Relaxed structures: R-3m Y2C(0001) on Pm-3m SrHg(111)

7 cells of Y2C(0001) on 3 of SrHg(111), with [5-4-10] along [1-21]; the film is strained by +1.3% and +1.3% in the plane and −0.6% along its normal. The learned potential PET-MAD placed the film on the substrate, for up to three pairs of terminations. DFT then relaxed up to 6 Å on each side of the interface, with the rest of the substrate held and the rest of the film rigid, and the same atoms of each slab alone.

The interface (14 C, 18 Hg, 18 Sr and 28 Y atoms), relaxed in r2SCAN+rVV10:
78
Lattice="0 9.6721 0 -8.3763 -4.8361 0 0 0 38.4" pbc="T T F"
Sr -5.579 -0.001 7.399
Sr -8.371 4.835 7.399
Sr -2.787 4.835 7.399
Hg -8.374 -1.615 8.567
Hg -5.582 3.221 8.567
Hg -2.789 8.057 8.567
Sr -8.372 1.611 9.744
Sr -2.787 1.611 9.744
Sr -5.58 6.447 9.744
Hg -8.375 -4.836 10.804
Hg -5.582 0 10.804
Hg -2.79 4.836 10.804
Sr -8.373 -1.614 11.995
Sr -5.581 3.223 11.995
Sr -2.789 8.059 11.995
Hg -5.584 -3.224 13.124
Hg -2.792 1.612 13.124
Hg 0 6.448 13.124
Sr -5.584 0 14.264
Sr 0 0 14.264
Sr -2.792 4.836 14.264
Hg -8.309 -1.666 15.374
Hg -2.772 -1.554 15.383
Hg -5.647 3.197 15.386
Sr -2.808 1.757 16.487
Sr -5.454 6.398 16.479
Sr -0.112 6.363 16.485
Hg -8.367 4.832 17.531
Hg -5.572 0.009 17.624
Hg -2.781 4.838 18.187
Sr -8.098 -1.78 18.804
Sr -2.773 -1.272 18.812
Sr -5.883 3.075 18.819
Hg -2.847 2.26 19.832
Hg -0.529 6.116 19.833
Hg -5.017 6.168 19.829
Y -1.22 3.461 22.338
Y -4.766 4.141 22.336
Y -2.403 6.877 22.336
Y 0 9.656 22.274
Y -5.974 -2.087 22.36
Y -3.596 0.693 22.354
Y -7.191 1.363 22.357
C -3.993 -1.396 23.647
C -7.575 -0.704 23.646
C -1.577 1.362 23.634
C -2.789 4.82 23.641
C -6.397 5.496 23.635
C -0.406 7.602 23.642
C -5.186 2.057 23.654
Y -7.985 -2.788 24.993
Y -1.981 -0.698 24.993
Y -5.586 -0.01 25.021
Y -3.189 2.746 25.014
Y -6.789 3.451 24.995
Y -0.795 5.526 25.015
Y -4.396 6.207 25.016
Y -3.952 -1.437 28.338
Y -7.542 -0.746 28.338
Y -1.559 1.327 28.338
Y -5.149 2.017 28.338
Y -2.755 4.781 28.338
Y -6.345 5.472 28.338
Y -0.362 7.544 28.338
C -7.946 -2.818 29.719
C -1.963 -0.746 29.719
C -5.553 -0.055 29.719
C -3.16 2.709 29.719
C -6.75 3.4 29.719
C -0.766 5.472 29.719
C -4.356 6.163 29.719
Y -5.949 -2.129 30.989
Y -3.556 0.635 30.989
Y -7.146 1.325 30.989
Y -1.163 3.398 30.989
Y -4.753 4.089 30.989
Y -8.343 4.78 30.989
Y -2.36 6.852 30.989

The strained slab of R-3m Y2C(0001) alone (14 C and 28 Y atoms), relaxed in r2SCAN+rVV10:
42
Lattice="0 9.6721 0 -8.3763 -4.8361 0 0 0 22.4" pbc="T T F"
Y -5.985 -2.072 6.942
Y -0.002 0.001 6.942
Y -3.592 0.692 6.942
Y -7.181 1.382 6.942
Y -1.198 3.455 6.942
Y -4.788 4.146 6.942
Y -2.395 6.909 6.942
C -3.989 -1.375 8.125
C -7.579 -0.684 8.125
C -1.596 1.389 8.125
C -5.186 2.08 8.125
C -2.792 4.843 8.125
C -6.382 5.534 8.125
C -0.399 7.607 8.125
Y -7.973 -2.765 9.587
Y -1.989 -0.692 9.587
Y -5.579 -0.001 9.587
Y -3.186 2.762 9.587
Y -6.776 3.453 9.587
Y -0.793 5.525 9.587
Y -4.383 6.216 9.587
Y -3.96 -1.414 12.882
Y -7.55 -0.723 12.882
Y -1.567 1.35 12.882
Y -5.157 2.04 12.882
Y -2.764 4.804 12.882
Y -6.354 5.495 12.882
Y -0.371 7.567 12.882
C -7.955 -2.795 14.263
C -1.971 -0.722 14.263
C -5.561 -0.032 14.263
C -3.168 2.732 14.263
C -6.758 3.423 14.263
C -0.775 5.495 14.263
C -4.365 6.186 14.263
Y -5.958 -2.106 15.533
Y -3.565 0.658 15.533
Y -7.154 1.348 15.533
Y -1.171 3.421 15.533
Y -4.761 4.112 15.533
Y -8.351 4.803 15.533
Y -2.368 6.875 15.533

The interface (14 C, 18 Hg, 18 Sr and 28 Y atoms), relaxed in r2SCAN+rVV10:
78
Lattice="0 9.6721 0 -8.3763 -4.8361 0 0 0 38.4" pbc="T T F"
Hg -8.373 -1.609 7.34
Hg -2.789 -1.609 7.34
Hg -5.581 3.227 7.34
Sr -5.58 -3.222 8.21
Sr -8.372 1.614 8.21
Sr -2.787 1.614 8.21
Hg -8.375 -4.835 9.35
Hg -5.583 0.001 9.35
Hg -2.791 4.837 9.35
Sr -8.374 -1.611 10.582
Sr -2.79 -1.611 10.582
Sr -5.582 3.225 10.582
Hg -5.585 -3.221 11.628
Hg -2.793 1.616 11.628
Hg -0.001 6.452 11.628
Sr -5.584 0 12.798
Sr 0 0 12.798
Sr -2.792 4.836 12.798
Hg -2.792 -1.612 13.938
Hg -5.584 3.224 13.938
Hg 0 3.224 13.938
Sr -2.835 1.589 15.108
Sr -5.532 6.429 15.096
Sr -0.004 6.505 15.116
Hg -5.556 0.018 16.085
Hg -8.362 4.815 16.087
Hg -2.802 4.843 16.084
Sr -8.37 -1.606 16.988
Sr -5.563 3.228 17.602
Sr -2.771 8.071 17.64
Sr -8.32 -4.309 19.264
Sr -6.013 -0.212 19.263
Sr -2.358 4.581 19.268
Hg -3.153 1.358 19.643
Hg -8.366 2.101 19.629
Hg -5.145 6.245 19.648
Y -2.75 -1.572 22.277
Y -6.336 -2.299 22.388
Y -5.073 1.23 22.407
Y -1.577 1.895 22.387
Y -7.526 3.871 22.406
Y -4.024 4.677 22.414
Y -0.329 5.352 22.385
C -6.728 -0.185 23.65
C -1.97 3.96 23.647
C -7.94 -3.665 23.653
C -3.144 0.492 23.689
C -5.545 3.26 23.701
C -4.346 6.727 23.69
C -0.764 7.403 23.684
Y -8.335 -1.572 25.035
Y -4.726 -0.887 25.029
Y -1.163 -0.206 25.03
Y -2.357 6.043 25.028
Y -7.134 1.864 25.068
Y -3.532 2.579 25.068
Y -5.959 5.342 25.071
Y -7.998 -3.643 28.373
Y -6.802 -0.189 28.373
Y -3.212 0.502 28.373
Y -5.605 3.265 28.373
Y -2.015 3.956 28.373
Y -4.409 6.72 28.373
Y -0.819 7.41 28.373
C -4.805 -0.875 29.754
C -1.215 -0.184 29.754
C -7.198 1.888 29.754
C -3.609 2.579 29.754
C -0.019 3.27 29.754
C -6.002 5.343 29.754
C -2.412 6.034 29.754
Y -6.4 -2.26 31.024
Y -2.811 -1.569 31.024
Y -5.204 1.195 31.024
Y -1.614 1.886 31.024
Y -7.597 3.958 31.024
Y -4.007 4.649 31.024
Y -0.417 5.34 31.024
